Relaxed structures from a DFT study of MoO(acac) adsorbed on Mo(110)

They can include metastable forms and reference structures, such as a clean host or a free molecule. Learned potentials proposed many of the starting structures, and made any amorphous part.

A slab (C5H7Mo65O3), relaxed in rev-vdW-DF2 with the first 32 atoms held:
80
Lattice="10.9074 0 0 -3.6358 10.2836 0 0 0 25" pbc="T T F"
Mo 0 0 6
Mo 2.727 0 6
Mo 5.454 0 6
Mo 8.181 0 6
Mo -0.909 2.571 6
Mo 1.818 2.571 6
Mo 4.545 2.571 6
Mo 7.272 2.571 6
Mo -1.818 5.142 6
Mo 0.909 5.142 6
Mo 3.636 5.142 6
Mo 6.363 5.142 6
Mo -2.727 7.713 6
Mo 0 7.713 6
Mo 2.727 7.713 6
Mo 5.454 7.713 6
Mo 0.909 1.285 8.226
Mo 3.636 1.285 8.226
Mo 6.363 1.285 8.226
Mo 9.089 1.285 8.226
Mo 0 3.856 8.226
Mo 2.727 3.856 8.226
Mo 5.454 3.856 8.226
Mo 8.181 3.856 8.226
Mo -0.909 6.427 8.226
Mo 1.818 6.427 8.226
Mo 4.545 6.427 8.226
Mo 7.272 6.427 8.226
Mo -1.818 8.998 8.226
Mo 0.909 8.998 8.226
Mo 3.636 8.998 8.226
Mo 6.363 8.998 8.226
Mo 7.263 2.553 10.445
Mo 9.983 2.564 10.446
Mo 0.047 7.751 10.408
Mo 0 0.001 10.466
Mo 2.722 0.011 10.457
Mo 5.459 0.017 10.46
Mo 1.795 2.581 10.473
Mo 4.531 2.585 10.468
Mo 0.912 5.138 10.488
Mo 6.37 5.139 10.482
Mo 9.08 5.115 10.464
Mo 3.611 5.154 10.463
Mo -2.72 7.71 10.473
Mo 2.735 7.721 10.453
Mo 5.463 7.705 10.464
Mo 4.548 10.276 10.47
Mo -0.85 6.53 12.548
Mo 0.888 1.262 12.588
Mo 3.634 1.259 12.572
Mo 6.364 1.288 12.593
Mo 9.07 1.291 12.605
Mo 5.408 3.854 12.559
Mo 4.56 6.443 12.589
Mo -1.839 9.037 12.618
Mo 0.909 9.02 12.57
Mo 3.648 9.008 12.592
Mo 6.386 8.959 12.623
Mo -0.025 3.817 12.732
Mo 8.21 3.792 12.661
Mo 2.709 3.875 12.697
Mo 7.202 6.418 12.74
Mo 1.852 6.478 12.753
O 7.671 5.113 14.289
H 3.279 3.132 14.478
Mo -1.362 5.458 14.568
C 1.637 4.743 14.666
O 0.319 4.243 14.792
C 1.855 6.149 15.079
C 2.645 3.762 15.225
H 2.897 6.41 15.285
C 0.906 6.958 15.729
H 2.122 2.983 15.798
H 3.407 4.256 15.841
O -0.343 6.627 15.867
H 0.695 9.078 15.886
H 2.359 8.496 16.192
C 1.296 8.271 16.338
H 1.061 8.255 17.413

A slab (C5H7Mo65O3), relaxed in rev-vdW-DF2 with the first 32 atoms held:
80
Lattice="10.9074 0 0 -3.6358 10.2836 0 0 0 25" pbc="T T F"
Mo 0 0 6
Mo 2.727 0 6
Mo 5.454 0 6
Mo 8.181 0 6
Mo -0.909 2.571 6
Mo 1.818 2.571 6
Mo 4.545 2.571 6
Mo 7.272 2.571 6
Mo -1.818 5.142 6
Mo 0.909 5.142 6
Mo 3.636 5.142 6
Mo 6.363 5.142 6
Mo -2.727 7.713 6
Mo 0 7.713 6
Mo 2.727 7.713 6
Mo 5.454 7.713 6
Mo 0.909 1.285 8.226
Mo 3.636 1.285 8.226
Mo 6.363 1.285 8.226
Mo 9.089 1.285 8.226
Mo 0 3.856 8.226
Mo 2.727 3.856 8.226
Mo 5.454 3.856 8.226
Mo 8.181 3.856 8.226
Mo -0.909 6.427 8.226
Mo 1.818 6.427 8.226
Mo 4.545 6.427 8.226
Mo 7.272 6.427 8.226
Mo -1.818 8.998 8.226
Mo 0.909 8.998 8.226
Mo 3.636 8.998 8.226
Mo 6.363 8.998 8.226
Mo 1.801 2.553 10.45
Mo 9.992 2.555 10.43
Mo -2.709 7.707 10.444
Mo 2.727 7.726 10.435
Mo 5.487 7.741 10.432
Mo 8.174 0.009 10.457
Mo 4.529 2.577 10.488
Mo 7.263 2.575 10.455
Mo -1.805 5.145 10.471
Mo 0.939 5.138 10.483
Mo 3.631 5.135 10.492
Mo 6.372 5.157 10.467
Mo 0.018 7.691 10.488
Mo -3.629 10.278 10.472
Mo -0.903 10.267 10.466
Mo 1.816 10.275 10.46
Mo 4.507 6.562 12.549
Mo 3.667 1.236 12.615
Mo 0.928 1.261 12.588
Mo 6.354 1.295 12.623
Mo 9.072 1.274 12.58
Mo -0.022 3.814 12.645
Mo 8.218 3.782 12.584
Mo -1.808 8.955 12.612
Mo 0.927 8.967 12.6
Mo 3.61 8.996 12.607
Mo 6.38 9.012 12.554
Mo 5.538 3.805 12.707
Mo 7.28 6.367 12.673
Mo -1.002 6.457 12.65
Mo 2.747 3.757 12.812
Mo 1.853 6.371 12.774
O 5.74 5.603 13.958
O 0.33 5.599 14.119
C 1.08 3.327 14.647
Mo 3.869 5.095 14.573
C 0.008 4.34 14.713
H 0.683 2.338 14.961
C 2.435 3.528 15.247
H 2.912 1.409 15.309
H 9.065 5.041 15.552
C -0.983 4.41 15.831
C 3.037 2.315 15.929
O 2.577 4.711 15.958
H 4.11 2.45 16.123
H 9.556 3.402 16.068
H -0.511 4.834 16.736
H 2.525 2.147 16.894

A slab (C5H7Mo65O3), relaxed in rev-vdW-DF2 with the first 32 atoms held:
80
Lattice="10.9074 0 0 -3.6358 10.2836 0 0 0 25" pbc="T T F"
Mo 0 0 6
Mo 2.727 0 6
Mo 5.454 0 6
Mo 8.181 0 6
Mo -0.909 2.571 6
Mo 1.818 2.571 6
Mo 4.545 2.571 6
Mo 7.272 2.571 6
Mo -1.818 5.142 6
Mo 0.909 5.142 6
Mo 3.636 5.142 6
Mo 6.363 5.142 6
Mo -2.727 7.713 6
Mo 0 7.713 6
Mo 2.727 7.713 6
Mo 5.454 7.713 6
Mo 0.909 1.285 8.226
Mo 3.636 1.285 8.226
Mo 6.363 1.285 8.226
Mo 9.089 1.285 8.226
Mo 0 3.856 8.226
Mo 2.727 3.856 8.226
Mo 5.454 3.856 8.226
Mo 8.181 3.856 8.226
Mo -0.909 6.427 8.226
Mo 1.818 6.427 8.226
Mo 4.545 6.427 8.226
Mo 7.272 6.427 8.226
Mo -1.818 8.998 8.226
Mo 0.909 8.998 8.226
Mo 3.636 8.998 8.226
Mo 6.363 8.998 8.226
Mo 4.559 2.587 10.441
Mo 7.31 2.599 10.432
Mo 8.171 7.686 10.425
Mo 0 0.01 10.46
Mo 5.447 0.001 10.485
Mo 8.184 0.015 10.472
Mo 1.837 2.545 10.488
Mo -0.886 2.56 10.459
Mo -1.804 5.134 10.476
Mo 0.912 5.126 10.468
Mo 3.631 5.137 10.457
Mo 6.356 5.145 10.462
Mo -0.015 7.686 10.45
Mo 2.712 7.719 10.476
Mo 5.443 7.72 10.458
Mo -0.882 10.274 10.47
Mo 6.342 1.419 12.57
Mo 2.747 3.822 12.608
Mo 0.011 3.854 12.615
Mo 5.442 3.873 12.605
Mo 8.201 3.873 12.564
Mo -0.849 6.423 12.626
Mo 1.87 6.393 12.613
Mo 4.538 6.447 12.619
Mo 7.249 6.41 12.571
Mo 6.408 8.935 12.59
Mo -1.893 8.971 12.571
Mo 9.096 1.223 12.684
Mo 0.855 1.308 12.655
Mo 3.704 8.979 12.701
Mo 3.63 1.252 12.781
Mo 0.967 8.934 12.784
O 7.518 0.373 13.997
O -0.618 8.387 14.185
C 2.254 0.421 14.531
Mo 5.575 0.123 14.569
C -1.64 9.239 14.672
H 1.328 0.987 14.831
C 3.464 1.007 15.175
H 2.623 3.014 15.299
H -2.626 7.631 15.698
C 3.343 2.37 15.831
C -2.395 8.697 15.846
O 4.209 0.114 15.928
H 4.309 2.892 15.871
H 7.566 9.242 15.977
H -1.796 8.807 16.768
H 2.982 2.226 16.866

A slab (C5H7Mo65O3), relaxed in rev-vdW-DF2 with the first 32 atoms held:
80
Lattice="10.9074 0 0 -3.6358 10.2836 0 0 0 25" pbc="T T F"
Mo 0 0 6
Mo 2.727 0 6
Mo 5.454 0 6
Mo 8.181 0 6
Mo -0.909 2.571 6
Mo 1.818 2.571 6
Mo 4.545 2.571 6
Mo 7.272 2.571 6
Mo -1.818 5.142 6
Mo 0.909 5.142 6
Mo 3.636 5.142 6
Mo 6.363 5.142 6
Mo -2.727 7.713 6
Mo 0 7.713 6
Mo 2.727 7.713 6
Mo 5.454 7.713 6
Mo 0.909 1.285 8.226
Mo 3.636 1.285 8.226
Mo 6.363 1.285 8.226
Mo 9.089 1.285 8.226
Mo 0 3.856 8.226
Mo 2.727 3.856 8.226
Mo 5.454 3.856 8.226
Mo 8.181 3.856 8.226
Mo -0.909 6.427 8.226
Mo 1.818 6.427 8.226
Mo 4.545 6.427 8.226
Mo 7.272 6.427 8.226
Mo -1.818 8.998 8.226
Mo 0.909 8.998 8.226
Mo 3.636 8.998 8.226
Mo 6.363 8.998 8.226
Mo 5.435 0.006 10.444
Mo 0.926 5.16 10.45
Mo 3.643 5.158 10.43
Mo 4.512 10.255 10.431
Mo 7.272 10.27 10.435
Mo 2.709 0.022 10.488
Mo -0.904 2.578 10.492
Mo 1.788 2.574 10.483
Mo 4.532 2.568 10.471
Mo 7.263 2.555 10.467
Mo -1.802 5.136 10.488
Mo 6.371 5.138 10.455
Mo -2.725 7.722 10.46
Mo -0.006 7.729 10.466
Mo 2.72 7.719 10.472
Mo 5.461 7.704 10.457
Mo 9.127 1.151 12.549
Mo 2.749 3.898 12.644
Mo 5.417 3.931 12.584
Mo 4.562 6.439 12.58
Mo 7.28 6.418 12.623
Mo -0.94 6.476 12.615
Mo 1.798 6.451 12.589
Mo -1.836 9.03 12.6
Mo 0.899 9.04 12.612
Mo 3.619 8.984 12.554
Mo 6.388 9 12.607
Mo 3.729 1.256 12.651
Mo 6.355 1.345 12.672
Mo 8.097 3.908 12.708
Mo 0.874 1.341 12.774
Mo -0.02 3.956 12.812
O 7.895 2.11 13.958
O 2.398 2.114 14.118
Mo 9.766 2.617 14.573
C 1.647 4.386 14.646
C 2.72 3.374 14.712
H 2.043 5.375 14.959
C 0.293 4.182 15.248
H -0.193 6.299 15.313
H 4.569 2.674 15.553
C 3.709 3.303 15.831
C -0.311 5.392 15.933
O 0.154 2.997 15.957
H 4.076 4.312 16.07
H -1.383 5.253 16.13
H 3.235 2.878 16.735
H 0.203 5.564 16.896

A slab (C5H7Mo65O3), relaxed in rev-vdW-DF2 with the first 32 atoms held:
80
Lattice="10.9074 0 0 -3.6358 10.2836 0 0 0 25" pbc="T T F"
Mo 0 0 6
Mo 2.727 0 6
Mo 5.454 0 6
Mo 8.181 0 6
Mo -0.909 2.571 6
Mo 1.818 2.571 6
Mo 4.545 2.571 6
Mo 7.272 2.571 6
Mo -1.818 5.142 6
Mo 0.909 5.142 6
Mo 3.636 5.142 6
Mo 6.363 5.142 6
Mo -2.727 7.713 6
Mo 0 7.713 6
Mo 2.727 7.713 6
Mo 5.454 7.713 6
Mo 0.909 1.285 8.226
Mo 3.636 1.285 8.226
Mo 6.363 1.285 8.226
Mo 9.089 1.285 8.226
Mo 0 3.856 8.226
Mo 2.727 3.856 8.226
Mo 5.454 3.856 8.226
Mo 8.181 3.856 8.226
Mo -0.909 6.427 8.226
Mo 1.818 6.427 8.226
Mo 4.545 6.427 8.226
Mo 7.272 6.427 8.226
Mo -1.818 8.998 8.226
Mo 0.909 8.998 8.226
Mo 3.636 8.998 8.226
Mo 6.363 8.998 8.226
Mo 5.463 0.012 10.434
Mo 4.562 2.615 10.428
Mo 9.087 5.127 10.434
Mo 3.635 5.155 10.449
Mo 7.273 10.251 10.436
Mo 8.175 0 10.454
Mo -0.904 2.579 10.464
Mo 1.842 2.583 10.471
Mo 7.28 2.574 10.453
Mo 0.909 5.138 10.52
Mo 6.368 5.15 10.472
Mo -2.718 7.692 10.453
Mo -0.011 7.723 10.513
Mo 2.707 7.713 10.483
Mo 5.445 7.706 10.453
Mo -0.925 10.269 10.466
Mo 3.763 1.245 12.578
Mo 0.793 1.279 12.614
Mo 6.424 1.285 12.618
Mo 9.026 1.292 12.611
Mo 5.428 3.847 12.571
Mo 8.225 3.847 12.593
Mo 4.507 6.418 12.603
Mo 7.263 6.425 12.571
Mo 3.678 9.019 12.584
Mo 6.384 8.998 12.568
Mo -0.056 3.844 12.673
Mo 2.7 3.797 12.726
Mo -0.931 6.442 12.674
Mo 1.91 6.442 12.693
Mo 0.951 9.04 12.678
Mo -1.843 9.06 12.811
O 1.38 2.817 14.018
O 1.161 7.662 14.294
Mo 2.373 0.958 14.535
C 0.018 6.965 14.703
C -1.271 7.67 14.651
H -2.057 6.988 15.018
C -1.614 9.046 15.205
H 7.211 8.456 15.509
H 1.16 5.384 15.641
O -0.631 9.816 15.755
C 0.29 6.024 15.851
H -0.579 5.377 16.037
C -2.906 9.029 16.019
H -3.286 10.049 16.188
H 0.499 6.607 16.766
H -2.705 8.571 17.005

A slab (C5H7Mo65O3), relaxed in rev-vdW-DF2 with the first 32 atoms held:
80
Lattice="10.9074 0 0 -3.6358 10.2836 0 0 0 25" pbc="T T F"
Mo 0 0 6
Mo 2.727 0 6
Mo 5.454 0 6
Mo 8.181 0 6
Mo -0.909 2.571 6
Mo 1.818 2.571 6
Mo 4.545 2.571 6
Mo 7.272 2.571 6
Mo -1.818 5.142 6
Mo 0.909 5.142 6
Mo 3.636 5.142 6
Mo 6.363 5.142 6
Mo -2.727 7.713 6
Mo 0 7.713 6
Mo 2.727 7.713 6
Mo 5.454 7.713 6
Mo 0.909 1.285 8.226
Mo 3.636 1.285 8.226
Mo 6.363 1.285 8.226
Mo 9.089 1.285 8.226
Mo 0 3.856 8.226
Mo 2.727 3.856 8.226
Mo 5.454 3.856 8.226
Mo 8.181 3.856 8.226
Mo -0.909 6.427 8.226
Mo 1.818 6.427 8.226
Mo 4.545 6.427 8.226
Mo 7.272 6.427 8.226
Mo -1.818 8.998 8.226
Mo 0.909 8.998 8.226
Mo 3.636 8.998 8.226
Mo 6.363 8.998 8.226
Mo -0.905 2.564 10.448
Mo 6.388 5.165 10.429
Mo 2.736 7.711 10.444
Mo -0.919 10.243 10.428
Mo 8.18 0.006 10.468
Mo 10.902 0.002 10.464
Mo 1.803 2.571 10.457
Mo 4.536 2.574 10.466
Mo 7.279 2.573 10.472
Mo -1.798 5.137 10.489
Mo 0.921 5.123 10.477
Mo 3.646 5.144 10.465
Mo -2.727 7.713 10.453
Mo 0.027 7.694 10.482
Mo 5.458 7.712 10.46
Mo 1.811 10.272 10.485
Mo 0.872 1.314 12.606
Mo 3.511 1.267 12.569
Mo 9.073 1.292 12.624
Mo 8.168 3.825 12.602
Mo 4.551 6.417 12.602
Mo 7.279 6.39 12.595
Mo -0.986 6.487 12.634
Mo -1.823 8.976 12.569
Mo 3.722 8.963 12.581
Mo 6.377 8.99 12.603
Mo 6.428 1.219 12.708
Mo 0.079 3.843 12.671
Mo 5.482 3.825 12.65
Mo 1.84 6.478 12.684
Mo 0.978 9.057 12.678
Mo 2.786 3.852 12.788
O 4.907 0.596 14.013
O 0.178 5.456 14.119
Mo 4.466 2.544 14.54
C 2.555 5.363 14.669
C 1.286 6.123 14.724
H 3.397 5.975 15.042
C 2.734 3.972 15.201
H 0.616 3.422 15.392
H 0.084 7.667 15.613
C 1.572 3.303 15.917
O 3.926 3.813 15.897
C 0.924 7.007 15.879
H 1.762 2.227 16.038
H 1.786 7.63 16.155
H 0.633 6.406 16.76
H 1.478 3.748 16.925
